Relaxed point defects in MgGeGa2P4 (I-42m)

Each is one defect in a periodic cell, named by the atoms that it adds and removes. Nearby atoms may have rearranged, and its site needn't be the most stable one. Unless it was free, the lattice is the bulk crystal's, which may come from another functional.

One interstitial P atom (Ga12Ge6Mg6P25, charge +2, atomic moments summing to 0.5 μB), loosely relaxed in r2SCAN:
49
Lattice="2.7898 -8.3695 -5.4319 2.7898 8.3695 -5.4319 8.3695 -2.7898 5.4319" pbc="T T T"
P 7.062 -0.301 -8.898
Ga 5.451 -2.842 -8.161
Ga 5.428 2.938 -8.008
P 6.691 -1.163 -6.908
P 4.185 -4.273 -6.814
P 4.141 1.408 -6.799
Ge 5.584 -5.552 -5.481
Mg 8.327 -2.687 -5.524
Ge 5.456 0.132 -5.379
Mg 8.323 2.809 -5.411
P 3.967 -6.647 -4.074
P 6.879 -4.213 -4.085
P 9.804 -1.254 -4.09
P 12.411 -4.23 -4.032
P 4.227 -1.3 -4.046
P 6.86 1.374 -4.014
P 4.261 4.331 -4.009
Ga 8.422 -5.478 -2.765
Ga 6.462 -8.559 -2.748
Ga 5.566 -2.755 -2.737
Ga 11.107 -2.723 -2.744
Ga 2.765 0.025 -2.744
Ga 8.373 0.049 -2.731
Ga 5.553 2.84 -2.695
Ga 8.515 5.429 -2.693
P 7.088 -1.471 -1.457
P 9.66 -9.638 -1.424
P 4.121 -4.078 -1.381
P 9.705 -4.058 -1.407
P 1.508 -1.428 -1.381
P 4.086 1.471 -1.401
P 9.665 1.525 -1.389
P 7.023 4.161 -1.39
P 7.148 -6.93 -1.342
Mg 5.696 0.071 -0.136
Mg 11.04 5.533 -0.118
Ge 8.423 -8.32 0.046
Mg 11.142 -5.532 -0.02
Ge 2.81 -2.758 0.007
Ge 8.375 -2.765 -0.015
Ge 8.325 2.821 -0.008
Mg 11.101 0.1 0.051
P 4.498 -1.671 1.212
P 9.701 -6.969 1.414
P 7.134 -4.175 1.373
P 9.674 -1.443 1.387
P 7.034 1.499 1.384
Ga 8.35 0.004 2.681
Ga 8.399 -5.569 2.752

One interstitial P atom (Ga12Ge6Mg6P25, charge -2, atomic moments summing to 0.5 μB), loosely relaxed in r2SCAN:
49
Lattice="2.7898 -8.3695 -5.4319 2.7898 8.3695 -5.4319 8.3695 -2.7898 5.4319" pbc="T T T"
Ga 5.61 2.749 -8.132
Ga 5.665 -2.866 -8.011
Ga 8.364 -0.108 -8.041
P 4.301 1.282 -6.771
P 4.401 -4.399 -6.697
P 7.061 -1.522 -6.635
Ge 5.635 -0.104 -5.44
Ge 11.163 -0.114 -5.377
Ge 5.677 -5.674 -5.303
Mg 8.596 -3.239 -5.319
Mg 8.319 2.835 -5.293
Mg 2.806 8.257 -5.34
P 4.22 -1.388 -4.084
P 4.245 4.327 -4.118
P 4.287 -6.996 -3.958
P 9.875 -1.48 -4.022
P 6.876 1.255 -4.036
P 12.628 -4.332 -3.866
P 6.897 -4.325 -3.845
P 10.265 -6.517 -2.957
Ga 8.414 -0.061 -2.779
Ga 2.809 0.015 -2.771
Ga 5.519 2.794 -2.845
Ga 11.235 -2.876 -2.677
Ga 5.544 -2.77 -2.682
Ga 8.205 -5.613 -2.335
P 7.054 4.241 -1.839
P 9.81 1.432 -1.592
P 1.479 -1.451 -1.453
P 7.029 -1.384 -1.366
P 4.13 1.467 -1.446
P 9.674 -9.845 -1.301
P 4.112 -4.103 -1.345
P 9.659 -4.027 -1.288
P 6.914 -7.149 -1.158
Ge 8.737 3.195 -0.507
Mg 11.175 -5.64 -0.196
Mg 11.174 0.054 -0.052
Ge 2.822 -2.698 -0.023
Ge 8.399 -2.661 0.001
Mg 5.773 0.289 -0.013
P 6.851 2.458 0.534
P 9.792 -7.11 1.303
P 7.129 -4.043 1.343
P 4.185 -1.242 1.262
P 9.725 -1.381 1.404
Ga 5.606 -2.643 2.498
Ga 8.478 -5.608 2.58
Ga 8.437 -0.186 2.93

One interstitial Ga atom (Ga13Ge6Mg6P24, charge +3), relaxed in r2SCAN:
49
Lattice="2.7898 -8.3695 -5.4319 2.7898 8.3695 -5.4319 8.3695 -2.7898 5.4319" pbc="T T T"
Ga 5.587 -2.782 -8.178
Ga 8.168 -0.029 -8.151
Ga 5.571 2.776 -8.142
P 4.311 -4.201 -6.766
P 6.852 -1.35 -6.785
P 4.269 1.327 -6.823
Ge 5.614 -5.573 -5.426
Mg 2.807 -2.783 -5.385
Mg 8.365 -2.784 -5.432
Ge 5.557 0.009 -5.425
Mg 2.823 2.809 -5.443
Ge 11.144 -0.014 -5.269
P 4.217 -6.882 -4.091
P 6.925 1.316 -4.075
P 4.294 4.297 -4.058
P 12.432 -4.278 -4.037
P 6.902 -4.239 -4.032
P 9.806 -1.36 -3.992
P 4.263 -1.302 -4.026
Ga 8.365 -8.374 -2.918
Ga 5.586 2.767 -2.779
Ga 8.42 -5.378 -2.68
Ga 5.58 -2.764 -2.737
Ga 11.167 -2.778 -2.681
Ga 2.797 0.003 -2.735
Ga 8.356 0.004 -2.726
Ga 11.153 2.777 -2.715
Ga 8.323 5.385 -2.733
P 9.631 -9.652 -1.41
P 7.096 -7.098 -1.417
P 4.13 -4.106 -1.443
P 7.07 -1.486 -1.409
P 1.453 -1.445 -1.433
P 9.7 1.441 -1.41
P 4.09 1.504 -1.433
P 6.984 4.06 -1.373
P 9.743 -4.063 -1.303
Mg 5.579 0.016 -0.213
Ge 2.753 -2.823 -0.125
Ge 8.407 2.792 -0.084
Mg 5.543 -5.548 -0.024
Ge 8.372 -2.75 0.021
Mg 11.152 5.519 -0.001
P 9.71 -7.034 1.427
P 7.069 -4.139 1.359
P 4.063 -1.506 1.443
P 9.723 -1.452 1.386
P 7.096 1.515 1.491
Ga 8.564 0.034 2.757

One interstitial Ga atom (Ga13Ge6Mg6P24, charge +1), relaxed in r2SCAN:
49
Lattice="2.7898 -8.3695 -5.4319 2.7898 8.3695 -5.4319 8.3695 -2.7898 5.4319" pbc="T T T"
Ga 5.605 -2.741 -8.156
Ga 5.562 2.799 -8.124
P 6.912 -1.296 -6.819
P 4.243 1.327 -6.811
P 4.301 -4.126 -6.735
Ge 5.558 -5.529 -5.394
Mg 8.32 -2.754 -5.375
Ge 5.575 0.013 -5.433
Ge 11.138 0.016 -5.404
Mg 8.354 2.811 -5.408
Mg 2.779 -2.756 -5.341
P 12.49 -4.261 -4.067
P 4.234 -6.877 -4.034
P 6.901 -4.255 -3.995
P 4.273 -1.291 -4.003
P 9.84 -1.323 -4.023
P 6.891 1.329 -4.026
P 4.255 4.295 -4.046
Ga 5.542 2.793 -2.754
Ga 5.573 -8.321 -2.702
Ga 8.359 -5.613 -2.716
Ga 5.564 -2.8 -2.698
Ga 11.197 -2.788 -2.743
Ga 2.747 -0.009 -2.738
Ga 8.37 0.006 -2.724
Ga 11.144 2.788 -2.699
Ga 8.199 5.458 -2.567
P 9.778 -4.189 -1.462
P 3.975 1.572 -1.48
P 9.653 -9.677 -1.377
P 7.035 -7.022 -1.36
P 4.102 -4.101 -1.373
P 1.452 -1.451 -1.396
P 7.073 -1.485 -1.397
P 9.676 1.472 -1.39
P 6.916 4.03 -1.283
Mg 5.437 0.138 -0.23
Ge 8.462 -2.894 -0.09
Mg 11.156 -11.143 -0.013
Ge 2.778 -2.767 -0.015
Mg 11.157 0.02 -0.001
Ge 8.363 2.756 0.019
P 9.678 -7.041 1.417
P 7.027 -4.089 1.428
P 9.682 -1.465 1.38
P 4.105 -1.433 1.394
Ga 6.85 -1.312 1.361
P 7.024 1.418 1.385
Ga 8.487 0.114 2.847

One interstitial Ga atom (Ga13Ge6Mg6P24, charge +2, atomic moments summing to 0.6 μB), relaxed in r2SCAN:
49
Lattice="2.7898 -8.3695 -5.4319 2.7898 8.3695 -5.4319 8.3695 -2.7898 5.4319" pbc="T T T"
Ga 5.587 -2.786 -8.174
Ga 8.219 -0.017 -8.165
Ga 5.577 2.775 -8.135
P 4.288 -4.212 -6.794
P 6.873 -1.341 -6.804
P 4.266 1.323 -6.819
Mg 2.802 2.799 -5.453
Ge 5.533 5.54 -5.514
Ge 5.598 -5.57 -5.441
Mg 2.8 -2.786 -5.404
Mg 8.376 -2.777 -5.44
Ge 5.564 -0.002 -5.428
Mg 8.317 2.818 -5.414
Mg 2.814 8.325 -5.411
Ge 11.153 -0.008 -5.279
P 4.235 -6.873 -4.073
P 6.891 -4.227 -4.055
P 4.26 4.266 -4.057
P 12.469 -4.254 -4.035
P 9.812 -1.351 -3.986
P 4.259 -1.314 -4.03
P 6.903 1.307 -4.05
Ga 8.363 -8.37 -2.86
Ga 5.577 2.78 -2.759
Ga 8.387 -5.419 -2.706
Ga 5.57 -2.779 -2.727
Ga 11.173 -2.788 -2.688
Ga 2.793 -0.006 -2.732
Ga 8.358 0.008 -2.712
Ga 11.158 2.781 -2.718
Ga 8.348 5.436 -2.748
P 9.68 -9.685 -1.374
P 7.05 -7.057 -1.372
P 4.116 -4.114 -1.416
P 1.456 -1.457 -1.419
P 7.064 -1.488 -1.414
P 4.09 1.498 -1.432
P 9.697 1.463 -1.405
P 7.012 4.088 -1.39
P 9.727 -4.085 -1.339
Mg 5.587 0.022 -0.185
Ge 8.412 2.82 -0.055
Ge 8.371 -2.769 0.004
P 9.721 -7.033 1.432
P 7.072 -4.139 1.359
P 4.1 -1.475 1.368
P 9.721 -1.47 1.375
P 7.066 1.491 1.413
Ga 8.524 0.015 2.728

One interstitial Ge atom (Ga12Ge7Mg6P24, charge +4), relaxed in r2SCAN:
49
Lattice="2.7898 -8.3695 -5.4319 2.7898 8.3695 -5.4319 8.3695 -2.7898 5.4319" pbc="T T T"
Ga 5.588 -2.779 -8.178
Ga 5.554 2.774 -8.156
Ga 8.11 -0.031 -8.148
P 6.832 -1.356 -6.774
P 4.271 1.334 -6.823
P 4.333 -4.182 -6.742
Ge 5.623 -5.57 -5.415
Mg 2.814 -2.774 -5.37
Mg 8.364 -2.785 -5.441
Ge 5.548 0.013 -5.423
Mg 2.842 2.823 -5.437
Ge 11.134 -0.022 -5.254
P 4.198 -6.88 -4.11
P 6.939 1.307 -4.088
P 12.403 -4.295 -4.023
P 6.903 -4.23 -4.029
P 9.798 -1.372 -3.992
P 4.266 -1.291 -4.016
P 4.321 4.318 -4.048
Ge 8.37 -8.382 -2.959
Ga 5.596 2.749 -2.794
Ga 8.424 -5.318 -2.661
Ga 5.58 -2.753 -2.739
Ga 11.163 -2.764 -2.668
Ga 2.8 0.008 -2.734
Ga 8.356 -0.003 -2.728
Ga 11.151 2.769 -2.717
Ga 8.318 5.318 -2.734
P 7.113 -7.134 -1.461
P 4.128 -4.109 -1.471
P 9.608 -9.633 -1.441
P 7.075 -1.488 -1.402
P 1.448 -1.441 -1.448
P 9.705 1.426 -1.416
P 4.085 1.513 -1.432
P 6.97 4.033 -1.366
P 9.755 -4.042 -1.276
Ge 2.738 -2.84 -0.17
Mg 5.581 0.023 -0.249
Ge 8.421 2.784 -0.106
Mg 5.529 -5.529 -0.031
Ge 8.381 -2.729 0.035
Mg 11.145 5.484 0.007
P 7.084 -4.146 1.345
P 9.703 -7.03 1.417
P 9.737 -1.436 1.393
P 4.036 -1.538 1.491
P 7.123 1.545 1.56
Ga 8.618 0.041 2.787

One interstitial Ge atom (Ga12Ge7Mg6P24, charge +2), loosely relaxed in r2SCAN:
49
Lattice="2.7898 -8.3695 -5.4319 2.7898 8.3695 -5.4319 8.3695 -2.7898 5.4319" pbc="T T T"
Ga 5.618 -2.732 -8.172
Ga 5.554 2.789 -8.128
P 6.917 -1.297 -6.828
P 4.247 1.319 -6.806
P 4.308 -4.108 -6.736
Ge 5.547 -5.519 -5.386
Mg 8.32 -2.76 -5.39
Ge 5.585 0.011 -5.433
Ge 11.112 0.026 -5.397
Mg 2.812 2.814 -5.425
Mg 8.342 2.814 -5.403
Mg 2.772 -2.755 -5.336
P 12.472 -4.273 -4.059
P 4.282 4.314 -4.054
P 4.227 -6.881 -4.044
P 6.905 -4.252 -4
P 4.278 -1.293 -4.008
P 9.827 -1.338 -4.022
P 6.895 1.326 -4.022
Ga 5.544 2.794 -2.771
Ga 5.568 -8.302 -2.696
Ga 8.335 -5.61 -2.704
Ga 5.558 -2.803 -2.702
Ga 11.192 -2.784 -2.732
Ga 2.749 -0.019 -2.74
Ga 8.382 0.019 -2.723
Ga 11.164 2.783 -2.685
Ga 8.199 5.417 -2.549
P 9.764 -4.184 -1.453
P 3.944 1.605 -1.508
P 9.635 -9.68 -1.376
P 7.023 -7.015 -1.354
P 4.107 -4.112 -1.389
P 7.079 -1.489 -1.382
P 1.464 -1.449 -1.392
P 9.693 1.462 -1.387
P 6.919 4.004 -1.276
Mg 5.42 0.192 -0.291
Ge 8.462 -2.897 -0.083
Ge 2.806 -2.771 -0.037
Ge 8.379 2.732 0.015
Mg 11.149 5.577 -0.009
P 9.673 -7.048 1.412
P 7.039 -4.097 1.425
P 9.683 -1.469 1.372
P 4.133 -1.436 1.411
Ge 6.79 -1.258 1.368
P 7.029 1.401 1.412
Ga 8.524 0.106 2.876

One interstitial Ge atom (Ga12Ge7Mg6P24, charge +3, atomic moments summing to 0.5 μB), relaxed in r2SCAN:
49
Lattice="2.7898 -8.3695 -5.4319 2.7898 8.3695 -5.4319 8.3695 -2.7898 5.4319" pbc="T T T"
Ga 5.587 -2.785 -8.178
Ga 8.171 -0.015 -8.161
Ga 5.569 2.773 -8.134
P 4.303 -4.201 -6.778
P 6.856 -1.345 -6.797
P 4.268 1.324 -6.818
Ge 5.606 -5.568 -5.433
Mg 2.804 -2.786 -5.393
Mg 8.372 -2.775 -5.444
Ge 5.557 0.001 -5.424
Mg 2.816 2.804 -5.448
Mg 8.308 2.83 -5.419
Mg 2.806 8.301 -5.408
Ge 11.144 -0.01 -5.251
P 4.219 -6.87 -4.086
P 6.895 -4.223 -4.051
P 6.915 1.302 -4.061
P 4.278 4.279 -4.052
P 12.442 -4.268 -4.03
P 9.801 -1.36 -3.984
P 4.26 -1.311 -4.028
Ge 8.363 -8.37 -2.886
Ga 5.582 2.764 -2.773
Ga 8.34 5.384 -2.753
Ga 8.403 -5.37 -2.701
Ga 5.575 -2.768 -2.735
Ga 11.168 -2.778 -2.679
Ga 2.803 -0.002 -2.735
Ga 8.353 0.003 -2.715
Ga 11.157 2.775 -2.712
P 9.653 -9.667 -1.39
P 7.071 -7.075 -1.394
P 4.125 -4.108 -1.434
P 7.068 -1.492 -1.408
P 1.457 -1.448 -1.43
P 9.7 1.445 -1.409
P 4.087 1.506 -1.431
P 6.993 4.071 -1.387
P 9.74 -4.072 -1.317
Mg 5.588 0.024 -0.215
Ge 2.731 -2.843 -0.117
Ge 8.425 2.82 -0.087
Ge 8.377 -2.757 0.013
P 9.72 -7.03 1.436
P 7.084 -4.148 1.352
P 4.075 -1.497 1.404
P 9.729 -1.463 1.381
P 7.091 1.512 1.454
Ga 8.567 0.023 2.743

One interstitial Ge atom (Ga12Ge7Mg6P24, charge +1, atomic moments summing to 0.5 μB), loosely relaxed in r2SCAN:
49
Lattice="2.7898 -8.3695 -5.4319 2.7898 8.3695 -5.4319 8.3695 -2.7898 5.4319" pbc="T T T"
Ga 5.618 -2.742 -8.178
Ga 5.574 2.771 -8.148
P 6.931 -1.31 -6.839
P 4.27 1.297 -6.83
P 4.299 -4.097 -6.726
Mg 2.83 2.786 -5.464
Ge 5.558 -5.51 -5.385
Mg 8.334 -2.774 -5.397
Ge 5.594 -0.008 -5.44
Ge 11.109 0.006 -5.402
Mg 8.346 2.799 -5.425
P 4.253 -6.897 -4.054
P 12.485 -4.246 -4.057
P 4.254 4.275 -4.065
P 6.919 -4.253 -3.987
P 4.3 -1.332 -4.02
P 9.817 -1.342 -4.011
P 6.898 1.317 -4.033
Ga 2.794 -0.058 -2.759
Ga 5.548 2.787 -2.779
Ga 5.595 -8.341 -2.727
Ga 8.35 -5.586 -2.669
Ga 5.579 -2.801 -2.683
Ga 11.163 -2.803 -2.712
Ga 8.356 -0.007 -2.709
Ga 11.158 2.759 -2.714
Ga 8.23 5.378 -2.617
P 3.934 1.617 -1.528
P 9.632 -9.689 -1.383
P 7.024 -7.033 -1.37
P 4.096 -4.119 -1.392
P 9.694 -4.11 -1.381
P 1.459 -1.468 -1.426
P 9.693 1.446 -1.393
P 7.022 -1.433 -1.344
P 6.935 4.006 -1.298
Mg 5.368 0.219 -0.255
Ge 2.765 -2.789 -0.04
Ge 8.374 -2.787 0.013
Ge 8.397 2.744 0.013
Mg 11.104 -5.526 0.078
P 9.682 -7.07 1.401
P 7.036 -4.135 1.419
P 9.775 -1.485 1.386
P 4.128 -1.44 1.362
P 7.028 1.448 1.435
Ge 6.674 -1.005 1.556
Ga 8.64 0.051 2.836
Mg 8.38 -2.794 5.399

P in place of one Mg atom (Ga12Ge6Mg5P25, charge +3), relaxed in r2SCAN:
48
Lattice="2.7898 -8.3695 -5.4319 2.7898 8.3695 -5.4319 8.3695 -2.7898 5.4319" pbc="T T T"
P 5.58 0.002 -10.857
Ga 5.67 -2.763 -8.135
Ga 8.363 -0.11 -8.116
Ga 5.469 2.79 -8.135
P 4.25 -4.211 -6.857
P 4.238 1.326 -6.794
P 6.89 -1.332 -6.748
Ge 5.557 -5.587 -5.529
Mg 8.298 -2.88 -5.367
Ge 5.538 0.005 -5.396
Ge 11.134 -0.033 -5.354
Mg 2.799 2.827 -5.431
Ge 5.585 5.588 -5.341
P 4.127 -7.016 -4.15
P 12.609 -4.133 -4.147
P 6.903 1.33 -4.065
P 6.777 -4.361 -3.976
P 9.791 -1.355 -4.036
P 4.203 -1.331 -4.015
P 4.265 4.259 -4.013
Ga 8.388 -5.588 -2.732
Ga 5.54 -2.767 -2.699
Ga 11.159 -2.714 -2.71
Ga 8.333 -0.002 -2.736
Ga 2.79 0.082 -2.729
Ga 5.609 2.779 -2.727
Ga 11.069 2.806 -2.74
Ga 8.394 5.48 -2.728
P 7.104 -7.115 -1.44
P 4.034 -4.07 -1.418
P 9.716 -4.122 -1.44
P 7.039 -1.469 -1.404
P 9.7 1.447 -1.422
P 4.136 1.465 -1.393
P 7.034 4.117 -1.377
P 9.832 -9.809 -1.283
P 1.35 -1.334 -1.278
Mg 5.569 -5.599 -0.076
Ge 8.394 -2.781 -0.053
Ge 8.413 2.795 -0.087
Mg 11.141 -5.575 -0.012
Mg 5.643 0.043 0.01
P 7.052 -4.121 1.315
P 9.706 -1.464 1.35
P 9.672 -7.018 1.399
P 4.179 -1.45 1.418
P 7.135 1.523 1.413
Ga 8.47 -0.002 2.683

P in place of one Mg atom (Ga12Ge6Mg5P25, charge +1), loosely relaxed in r2SCAN:
48
Lattice="2.7898 -8.3695 -5.4319 2.7898 8.3695 -5.4319 8.3695 -2.7898 5.4319" pbc="T T T"
Ga 5.69 -2.744 -8.222
Ga 8.32 -0.067 -8.218
Ga 5.477 2.742 -8.219
P 4.263 -4.2 -6.915
P 6.894 -1.308 -6.806
P 4.222 1.333 -6.802
Ge 5.523 -5.602 -5.557
Mg 8.341 -2.819 -5.436
Ge 5.539 -0.007 -5.413
Ge 10.996 0.145 -5.434
Mg 2.772 2.779 -5.357
Mg 8.382 2.794 -5.338
P 4.069 -7.06 -4.241
P 12.645 -4.091 -4.186
P 6.819 -4.314 -4.104
P 9.769 -1.282 -4.054
P 4.214 -1.361 -4.027
P 6.886 1.294 -4.017
P 4.328 4.221 -4.035
Ga 8.338 -5.551 -2.767
Ga 11.168 -2.696 -2.776
Ga 5.572 -2.828 -2.732
Ga 2.778 -0.042 -2.654
Ga 8.327 -0.023 -2.675
Ga 5.598 2.76 -2.688
Ga 11.196 2.821 -2.611
P 6.92 -6.958 -1.486
P 4.179 -4.261 -1.464
P 9.699 -4.095 -1.466
P 7.021 -1.506 -1.367
P 4.127 1.435 -1.381
P 9.708 1.439 -1.372
P 7.064 4.119 -1.382
P 9.648 -9.585 -1.175
P 1.554 -1.522 -1.158
Mg 11.137 -5.578 -0.053
Ge 2.955 -2.928 0.011
Ge 8.391 -2.801 0.009
Mg 5.627 0.021 0.035
Ge 8.426 2.819 -0.048
P 9.641 -6.98 1.391
P 4.191 -1.499 1.424
P 7.108 1.531 1.412
P 7.091 -4.099 1.468
P 9.677 -1.496 1.462
Ga 5.65 -2.753 2.811
Ga 8.349 -0.008 2.756
P 8.361 -2.8 5.227

P in place of one Mg atom (Ga12Ge6Mg5P25, charge +2, atomic moments summing to 0.5 μB), relaxed in r2SCAN:
48
Lattice="2.7898 -8.3695 -5.4319 2.7898 8.3695 -5.4319 8.3695 -2.7898 5.4319" pbc="T T T"
Ga 5.68 -2.757 -8.17
Ga 8.345 -0.09 -8.166
Ga 5.475 2.763 -8.175
P 4.257 -4.207 -6.882
P 6.895 -1.318 -6.774
P 4.23 1.329 -6.794
Ge 5.541 -5.599 -5.541
Mg 8.321 -2.848 -5.399
Ge 5.542 0.002 -5.401
Ge 11.065 0.056 -5.394
Mg 2.782 2.801 -5.391
Mg 8.369 2.782 -5.427
Ge 5.659 5.513 -5.381
P 4.105 -7.038 -4.184
P 12.631 -4.117 -4.16
P 6.801 -4.337 -4.043
P 4.212 -1.344 -4.021
P 9.785 -1.321 -4.042
P 6.896 1.315 -4.036
P 4.293 4.239 -4.021
Ga 8.361 -5.57 -2.748
Ga 5.556 -2.802 -2.716
Ga 11.168 -2.71 -2.741
Ga 2.783 0.018 -2.695
Ga 8.335 -0.009 -2.705
Ga 5.6 2.77 -2.703
Ga 11.132 2.811 -2.681
Ga 8.411 5.55 -2.679
P 7.009 -7.037 -1.461
P 9.707 -4.107 -1.453
P 4.104 -4.168 -1.439
P 7.03 -1.486 -1.391
P 4.129 1.445 -1.388
P 9.707 1.446 -1.396
P 7.048 4.121 -1.38
P 9.711 -9.669 -1.256
P 1.471 -1.453 -1.238
Ge 8.421 2.812 -0.067
Mg 11.14 -5.574 -0.032
Ge 8.39 -2.788 -0.025
Mg 5.637 0.032 0.02
P 9.66 -7.003 1.391
P 7.071 -4.108 1.393
P 4.182 -1.476 1.413
P 9.686 -1.48 1.409
P 7.121 1.531 1.41
Ga 8.405 0.002 2.717
P 8.374 -2.793 5.349

Mg in place of one P atom (Ga12Ge6Mg7P23, charge +1), loosely relaxed in r2SCAN:
48
Lattice="2.7898 -8.3695 -5.4319 2.7898 8.3695 -5.4319 8.3695 -2.7898 5.4319" pbc="T T T"
Ga 5.568 -2.746 -8.24
Ga 8.408 -0.307 -7.955
Ga 5.304 2.757 -7.987
P 4.233 -4.204 -7.006
P 6.851 -1.443 -6.716
P 4.136 1.244 -6.699
Ge 5.323 -5.817 -5.759
Ge 5.565 -0.031 -5.382
Ge 11.16 -0.022 -5.364
Mg 8.396 2.793 -5.36
Mg 8.351 -2.899 -5.337
Mg 2.757 2.842 -5.349
Mg 3.169 -7.943 -5.185
P 6.728 -4.437 -4.139
P 12.606 -4.088 -4.122
P 4.21 -1.383 -4.083
P 4.31 4.308 -4.057
P 9.816 -1.346 -3.999
P 6.929 1.293 -4.046
Mg 5.106 -6.077 -3.113
Ga 8.35 -5.632 -2.798
Ga 5.548 -2.825 -2.778
Ga 2.804 -0.009 -2.781
Ga 5.648 2.831 -2.771
Ga 11.144 -2.856 -2.725
Ga 8.372 0 -2.682
P 4.162 1.492 -1.568
P 7.029 -7.098 -1.401
P 4.079 -4.154 -1.398
P 9.635 -4.175 -1.434
P 7.01 -1.511 -1.424
P 9.715 1.499 -1.377
P 7.073 4.161 -1.399
P 9.786 -9.63 -1.311
P 1.504 -1.343 -1.292
Mg 11.152 -5.643 -0.083
Mg 5.572 0.067 -0.105
Ge 8.361 -2.804 -0.036
Ge 2.825 -2.737 0.021
Ge 8.444 2.89 -0.021
P 7.061 1.52 1.283
P 9.689 -7.018 1.432
P 7.07 -4.092 1.421
P 9.65 -1.479 1.368
P 4.194 -1.423 1.394
Ga 8.318 0.045 2.634
Ga 8.396 -5.49 2.808
Ga 5.671 -2.746 2.793

Mg in place of one P atom (Ga12Ge6Mg7P23, charge +3), loosely relaxed in r2SCAN:
48
Lattice="2.7898 -8.3695 -5.4319 2.7898 8.3695 -5.4319 8.3695 -2.7898 5.4319" pbc="T T T"
Ga 5.553 -2.837 -8.225
Ga 8.598 -0.442 -7.94
Ga 5.11 3.013 -7.938
P 4.21 -4.291 -6.932
P 6.832 -1.368 -6.839
P 4.185 1.248 -6.837
Ge 5.423 -5.735 -5.612
Mg 8.351 -2.845 -5.44
Ge 11.133 -0.052 -5.4
Ge 5.575 0.01 -5.418
Ge 5.541 5.574 -5.4
Mg 2.963 -8.184 -5.345
Mg 8.352 2.772 -5.336
P 6.79 -4.36 -4.15
P 12.546 -4.202 -4.089
P 4.212 -1.353 -4.128
P 4.265 4.222 -4.054
P 9.789 -1.343 -4.045
P 6.89 1.294 -4.023
Mg 5.183 -5.971 -2.949
Ga 8.401 -5.606 -2.845
Ga 11.108 -2.856 -2.784
Ga 5.56 -2.763 -2.82
Ga 2.784 -0.029 -2.792
Ga 8.358 -0.014 -2.706
Ga 5.59 2.789 -2.72
Ga 11.115 2.866 -2.661
Ga 8.445 5.535 -2.671
P 7.024 -7.063 -1.464
P 4.076 -4.153 -1.462
P 9.638 -4.157 -1.466
P 4.096 1.429 -1.481
P 9.718 -9.658 -1.369
P 7.019 -1.513 -1.445
P 1.495 -1.428 -1.357
P 9.698 1.464 -1.406
P 7.055 4.112 -1.406
Mg 11.16 -5.594 -0.127
Ge 8.35 -2.82 -0.063
Mg 5.597 0.025 -0.1
Mg 11.103 -0.012 0.021
Ge 8.411 2.817 -0.04
P 9.614 -6.944 1.32
P 4.223 -1.531 1.325
P 9.651 -1.519 1.349
P 7.067 1.468 1.294
P 7.053 -4.112 1.37
Ga 8.333 -0.015 2.625

Mg in place of one P atom (Ga12Ge6Mg7P23, charge -1), loosely relaxed in r2SCAN:
48
Lattice="2.7898 -8.3695 -5.4319 2.7898 8.3695 -5.4319 8.3695 -2.7898 5.4319" pbc="T T T"
Ga 8.222 -0.224 -8.325
Ga 5.351 2.623 -8.322
Ga 5.581 -2.731 -8.205
P 4.24 -4.204 -6.985
P 6.898 -1.432 -6.74
P 4.152 1.292 -6.722
Ge 5.344 -5.818 -5.743
Ge 5.574 -0.03 -5.446
Ge 11.121 0.03 -5.381
Mg 2.777 2.83 -5.355
Mg 8.335 -2.883 -5.345
Mg 3.309 -7.833 -4.949
P 6.742 -4.431 -4.119
P 12.608 -4.083 -4.1
P 4.228 -1.371 -4.093
P 6.938 1.301 -4.073
P 4.316 4.311 -4.055
P 9.814 -1.346 -3.998
Mg 5.076 -6.084 -3.138
Ga 5.536 -2.835 -2.758
Ga 2.809 -0.022 -2.76
Ga 5.66 2.825 -2.777
Ga 8.315 -5.642 -2.741
Ga 11.157 -2.831 -2.688
Ga 8.37 0.004 -2.691
P 4.188 1.484 -1.552
P 6.972 -7.156 -1.472
P 4.034 -4.191 -1.471
P 9.638 -4.164 -1.413
P 7.019 -1.506 -1.412
P 9.703 1.505 -1.351
P 7.08 4.15 -1.373
P 9.819 -9.652 -1.223
P 1.504 -1.312 -1.236
Mg 5.56 0.034 -0.054
Mg 11.133 -5.661 -0.041
Mg 5.614 -5.572 0.006
Ge 2.881 -2.764 0.007
Ge 8.362 -2.803 -0.004
Ge 8.436 2.879 0.025
P 7.047 1.513 1.335
P 7.055 -4.099 1.43
P 4.249 -1.512 1.424
P 9.656 -1.467 1.394
P 9.591 -6.959 1.452
Ga 8.304 0.025 2.686
Ga 8.386 -5.469 2.832
Ga 5.693 -2.75 2.825

Mg in place of one P atom (Ga12Ge6Mg7P23, charge -3), loosely relaxed in r2SCAN:
48
Lattice="2.7898 -8.3695 -5.4319 2.7898 8.3695 -5.4319 8.3695 -2.7898 5.4319" pbc="T T T"
Ga 8.188 -0.199 -8.372
Ga 5.384 2.528 -8.371
Ga 5.574 -2.74 -8.217
P 4.231 -4.212 -6.977
P 6.867 -1.41 -6.748
P 4.149 1.267 -6.719
Ge 5.382 -5.772 -5.69
Mg 8.388 -2.81 -5.39
Ge 5.548 -0.046 -5.418
Mg 2.806 2.868 -5.395
Mg 3.339 -7.806 -4.833
P 6.831 -4.356 -4.164
P 12.571 -4.105 -4.106
P 6.919 1.296 -4.064
P 4.325 4.36 -4.091
P 4.193 -1.38 -4.04
P 9.863 -1.326 -4.016
Mg 5.164 -6.018 -3.088
Ga 5.626 2.851 -2.8
Ga 8.273 -5.671 -2.734
Ga 5.507 -2.9 -2.749
Ga 11.14 -2.844 -2.689
Ga 2.729 0 -2.747
Ga 8.385 -0.009 -2.718
P 4.169 1.491 -1.552
P 4.036 -4.298 -1.463
P 6.92 -7.164 -1.443
P 9.631 -4.196 -1.414
P 7.006 -1.514 -1.44
P 9.687 1.518 -1.368
P 7.085 4.136 -1.383
P 9.957 -9.794 -1.177
P 1.333 -1.144 -1.203
Ge 2.894 -2.652 -0.089
Ge 8.444 -8.328 -0.003
Mg 11.119 -5.678 -0.002
Mg 5.59 -5.602 -0.022
Ge 8.351 -2.81 -0.036
Mg 5.532 0.001 -0.046
Ge 8.397 2.842 0.046
P 9.666 -1.442 1.321
P 7.046 -4.116 1.377
P 7.021 1.456 1.367
P 9.622 -6.952 1.54
P 4.274 -1.505 1.494
Ga 8.316 -0.043 2.706
Ga 8.386 -5.41 2.837
Ga 5.743 -2.765 2.827
